Relaxed surfaces of Cs2Rh3Se4 (Fmmm)

Miller indices refer to the conventional cell with roughly a = 6.2 Å, b = 10.7 Å, c = 14.9 Å. A slab's termination, or an adsorbate's site, needn't be the most stable one. Unless it was free, the lattice is the bulk crystal's, which may come from another functional.

A (001) slab (4 Cs, 6 Rh and 8 Se atoms), relaxed in RPBE:
18
Lattice="6.3639 0 0 -3.15 5.5297 0 0 0 29.8871" pbc="T T F"
Cs 1.607 2.765 8.21
Se 4.771 0.926 8.974
Se -1.557 4.604 8.974
Rh 0 0 10.637
Rh 3.182 0 10.645
Rh -1.575 2.765 10.645
Se 4.781 0.92 12.31
Se -1.567 4.61 12.31
Cs 1.607 2.765 13.094
Cs 0 0 16.793
Se 3.19 1.845 17.577
Se 0.024 3.685 17.577
Rh 3.182 0 19.243
Rh -1.575 2.765 19.243
Rh 1.607 2.765 19.25
Se 3.2 1.839 20.913
Se 0.014 3.691 20.913
Cs 0 0 21.674

A (001) slab with OH added as an adsorbate (4 Cs, 1 H, 1 O, 6 Rh and 8 Se atoms, net moment 1 μB), relaxed in RPBE with the first 9 atoms held:
20
Lattice="6.3639 0 0 -3.15 5.5297 0 0 0 29.8871" pbc="T T F"
Cs 1.607 2.765 6.96
Se 4.771 0.926 7.724
Se -1.557 4.604 7.724
Rh 0 0 9.387
Rh 3.182 0 9.395
Rh -1.575 2.765 9.395
Se 4.781 0.92 11.06
Se -1.567 4.61 11.06
Cs 1.607 2.765 11.844
Cs 6.227 0.049 15.539
Se 3.036 1.998 16.216
Se -0.088 3.629 16.356
Rh 3.021 0.135 17.75
Rh 1.543 2.774 18.045
Rh 4.598 2.816 18.018
Se -0.127 3.888 19.528
Se 3.096 1.854 19.707
Cs -0.031 0.315 20.91
O 2.717 3.097 21.597
H 3.206 2.517 22.207

A (001) slab with OH added as an adsorbate (4 Cs, 1 H, 1 O, 6 Rh and 8 Se atoms, net moment 3 μB), relaxed in RPBE with the first 9 atoms held:
20
Lattice="6.3639 0 0 -3.15 5.5297 0 0 0 29.8871" pbc="T T F"
Cs 1.607 2.765 6.96
Se 4.771 0.926 7.724
Se -1.557 4.604 7.724
Rh 0 0 9.387
Rh 3.182 0 9.395
Rh -1.575 2.765 9.395
Se 4.781 0.92 11.06
Se -1.567 4.61 11.06
Cs 1.607 2.765 11.844
Cs 4.874 0.863 15.489
Se 1.676 2.737 16.163
Se -1.385 4.502 16.299
Rh 1.524 0.896 17.792
Rh 3.218 3.755 17.856
Rh 0.239 3.568 17.96
Se -1.472 4.6 19.48
Se 1.847 2.643 19.586
Cs 5.258 0.904 21.279
H 0.176 3.956 21.319
O 1.025 3.581 21.624

A (001) slab with OH added as an adsorbate (4 Cs, 1 H, 1 O, 6 Rh and 8 Se atoms, net moment 1 μB), relaxed in RPBE with the first 9 atoms held:
20
Lattice="6.3639 0 0 -3.15 5.5297 0 0 0 29.8871" pbc="T T F"
Cs 1.607 2.765 6.96
Se 4.771 0.926 7.724
Se -1.557 4.604 7.724
Rh 0 0 9.387
Rh 3.182 0 9.395
Rh -1.575 2.765 9.395
Se 4.781 0.92 11.06
Se -1.567 4.61 11.06
Cs 1.607 2.765 11.844
Cs -1.642 4.532 15.491
Se 1.611 2.755 16.179
Se 4.619 0.769 16.328
Rh -0.002 1.824 17.715
Rh 3.089 1.821 17.992
Rh 1.545 4.451 18.006
Se 4.837 0.92 19.493
Se 1.512 2.652 19.679
Cs -1.365 4.594 20.855
O 2.408 3.588 21.553
H 2.16 2.873 22.165

A (001) slab (4 Cs, 6 Rh and 8 Se atoms), relaxed in RPBE with the first 9 atoms held:
18
Lattice="6.3639 0 0 -3.15 5.5297 0 0 0 29.8871" pbc="T T F"
Cs 1.607 2.765 6.96
Se 4.771 0.926 7.724
Se -1.557 4.604 7.724
Rh 0 0 9.387
Rh 3.182 0 9.395
Rh -1.575 2.765 9.395
Se 4.781 0.92 11.06
Se -1.567 4.61 11.06
Cs 1.607 2.765 11.844
Cs 4.759 0.901 15.461
Se 1.59 2.743 16.253
Se -1.588 4.589 16.261
Rh 1.576 0.901 17.925
Rh 0.001 3.666 17.925
Rh 3.183 3.666 17.925
Se 1.59 2.742 19.594
Se -1.588 4.59 19.591
Cs 4.758 0.901 20.35

A (001) slab with O2H added as an adsorbate (4 Cs, 1 H, 2 O, 6 Rh and 8 Se atoms, net moment 1 μB), relaxed in RPBE with the first 9 atoms held:
21
Lattice="6.3639 0 0 -3.15 5.5297 0 0 0 29.8871" pbc="T T F"
Cs 1.607 2.765 6.96
Se 4.771 0.926 7.724
Se -1.557 4.604 7.724
Rh 0 0 9.387
Rh 3.182 0 9.395
Rh -1.575 2.765 9.395
Se 4.781 0.92 11.06
Se -1.567 4.61 11.06
Cs 1.607 2.765 11.844
Cs -1.616 4.653 15.548
Se 4.719 0.971 16.238
Se 1.558 2.807 16.232
Rh -0.047 1.896 17.904
Rh 3.14 1.888 17.924
Rh 1.555 4.652 17.904
Se 4.742 0.954 19.564
Se 1.534 2.821 19.567
Cs -1.659 4.585 21.346
O 2.725 1.401 22.907
O 3.14 0.386 23.813
H 3.786 0.849 24.383

A (001) slab with O2H added as an adsorbate (4 Cs, 1 H, 2 O, 6 Rh and 8 Se atoms, net moment 3 μB), relaxed in RPBE with the first 9 atoms held:
21
Lattice="6.3639 0 0 -3.15 5.5297 0 0 0 29.8871" pbc="T T F"
Cs 1.607 2.765 6.96
Se 4.771 0.926 7.724
Se -1.557 4.604 7.724
Rh 0 0 9.387
Rh 3.182 0 9.395
Rh -1.575 2.765 9.395
Se 4.781 0.92 11.06
Se -1.567 4.61 11.06
Cs 1.607 2.765 11.844
Cs -1.594 4.632 15.528
Se 1.584 2.785 16.24
Se 4.746 0.96 16.26
Rh -0.111 1.993 17.9
Rh 3.259 2.018 17.915
Rh 1.627 4.581 17.903
Se 4.766 0.949 19.538
Se 1.566 2.785 19.554
Cs -1.607 4.552 21.407
O 3.723 2.618 23.36
O 2.986 1.424 23.539
H 2.961 1.339 24.514

A (001) slab with O2H added as an adsorbate (4 Cs, 1 H, 2 O, 6 Rh and 8 Se atoms, net moment 1 μB), relaxed in RPBE with the first 9 atoms held:
21
Lattice="6.3639 0 0 -3.15 5.5297 0 0 0 29.8871" pbc="T T F"
Cs 1.607 2.765 6.96
Se 4.771 0.926 7.724
Se -1.557 4.604 7.724
Rh 0 0 9.387
Rh 3.182 0 9.395
Rh -1.575 2.765 9.395
Se 4.781 0.92 11.06
Se -1.567 4.61 11.06
Cs 1.607 2.765 11.844
Cs -1.577 4.589 15.525
Se 4.764 0.902 16.216
Se 1.597 2.743 16.21
Rh -0.003 1.821 17.885
Rh 3.181 1.822 17.897
Rh 1.606 4.588 17.885
Se 4.78 0.892 19.543
Se 1.58 2.752 19.546
Cs -1.594 4.553 21.285
O 2.654 0.85 23.371
O 3.381 2.049 23.504
H 3.465 2.138 24.475
